Relaxed surfaces of Ca15S12Sb4As2Mg6 (P3)

Miller indices refer to the conventional cell with roughly a = 8.0 Å, c = 18.3 Å. A slab's termination, or an adsorbate's site, needn't be the most stable one. Unless it was free, the lattice is the bulk crystal's, which may come from another functional.

A (10-10) slab (4 As, 30 Ca, 12 Mg, 24 S and 8 Sb atoms), relaxed in r2SCAN+rVV10 with the first 51 atoms held:
78
Lattice="7.9682 0 0 0 17.8729 0 0 0 32.0281" pbc="T T F"
S 3.857 8.052 12.016
Ca 0 3.189 12.083
Ca 4.006 3.207 12.091
S 0 8.093 12.083
As 0 11.892 12.083
Mg 2.673 12.513 12.11
Mg 0 14.587 12.083
Sb 2.789 15.449 12.216
S 2.058 1.461 13.154
Ca 5.922 6.515 13.213
S 6.012 1.461 13.33
Ca 2.002 6.515 13.29
S 3.984 4.778 14.383
S 7.953 4.753 14.369
Ca 0.29 9.68 14.411
Sb 3.984 11.373 14.383
Mg 6.608 12.513 14.384
Mg 3.984 14.167 14.383
Sb 6.459 15.449 14.432
Ca 3.984 17.609 14.383
Ca 0.238 17.803 14.404
Ca 1.988 3.207 15.51
Ca 5.958 3.207 15.549
S 6.098 8.052 15.457
S 1.997 8.052 15.678
Sb 2.705 15.449 16.502
Ca 4.029 6.515 16.647
S 0 1.445 16.684
S 3.882 1.461 16.666
Ca 0 6.448 16.684
As 0 11.792 16.684
Mg 2.671 12.513 16.656
Mg 0 14.498 16.684
Ca 5.855 9.68 17.569
Ca 5.875 17.803 17.617
S 2.013 4.753 17.828
S 5.971 4.753 17.855
Ca 1.855 17.803 18.03
Ca 1.823 9.68 18.072
S 7.841 8.052 18.916
Ca 0.022 3.207 18.992
Ca 3.984 3.189 18.984
S 3.984 8.093 18.984
As 3.984 11.892 18.984
Mg 6.657 12.513 19.011
Mg 3.984 14.587 18.984
Sb 6.773 15.449 19.117
S 6.042 1.461 20.054
Ca 1.938 6.515 20.114
S 2.028 1.461 20.231
Ca 5.986 6.515 20.191
Ca 4.058 9.618 7.92
S 2.057 8.045 8.596
S 5.988 8.2 8.894
Sb 6.742 15.318 9.488
Ca 3.99 6.443 9.836
Ca 0.014 6.519 9.786
As 3.983 11.749 9.871
Mg 4.082 14.386 9.94
Mg 6.463 12.687 10.122
Ca 1.917 9.604 10.831
S 5.996 4.725 10.885
S 1.983 4.754 10.928
Ca 5.802 9.719 11.318
Ca 5.535 16.939 11.643
Mg 2.407 12.386 20.899
Ca 0.051 17.687 21.167
Ca 4.141 17.843 21.244
S 0.008 4.788 21.35
S 4.001 4.782 21.337
Sb 7.868 11.358 21.271
Mg 7.925 14.06 21.356
Sb 2.409 15.411 21.707
Ca 2.019 3.143 22.432
Ca 6.02 3.051 22.409
S 0.088 1.297 23.444
S 4 1.439 23.507
Ca 2.104 17.61 24.103

A (0001) slab (2 As, 15 Ca, 6 Mg, 12 S and 4 Sb atoms), relaxed in r2SCAN+rVV10 with the first 20 atoms held:
39
Lattice="7.9682 0 0 -3.9841 6.9007 0 0 0 31.238" pbc="T T F"
S 2.028 1.053 12.677
S 6.042 1.23 12.677
S 0 4.6 12.66
S 3.882 4.618 12.677
Ca 0.022 2.292 14.422
Ca 3.984 2.3 14.404
Ca -2.01 5.736 14.422
Ca 1.988 5.774 14.422
S 0 0 15.994
S 3.969 0.015 15.969
S 5.971 3.43 15.969
S 2.013 3.456 15.969
Ca 5.986 1.093 17.731
Ca 1.938 1.17 17.731
Ca 0 4.6 17.664
Ca 4.029 4.637 17.731
S 3.984 2.3 19.309
S -0.127 2.368 19.267
S 1.997 5.606 19.267
S -1.87 5.827 19.267
Mg 0 0 7.623
Mg 0 4.6 8.153
Mg 3.984 2.3 8.346
Sb -1.213 2.18 8.654
Sb 2.702 4.761 8.654
Sb -1.49 6.861 8.654
Ca 0 0 11.004
Ca 4.139 0.017 11.182
Ca 1.93 3.308 11.182
Ca 5.884 3.576 11.182
Ca 1.839 3.251 20.909
Ca -2.088 3.683 20.909
Ca 0.249 6.868 20.909
As 3.984 2.3 23.049
As 0 4.6 22.984
Mg 2.766 0.004 23.813
Mg 6.582 2.393 23.813
Mg 2.605 4.503 23.813
Sb 0 0 23.851
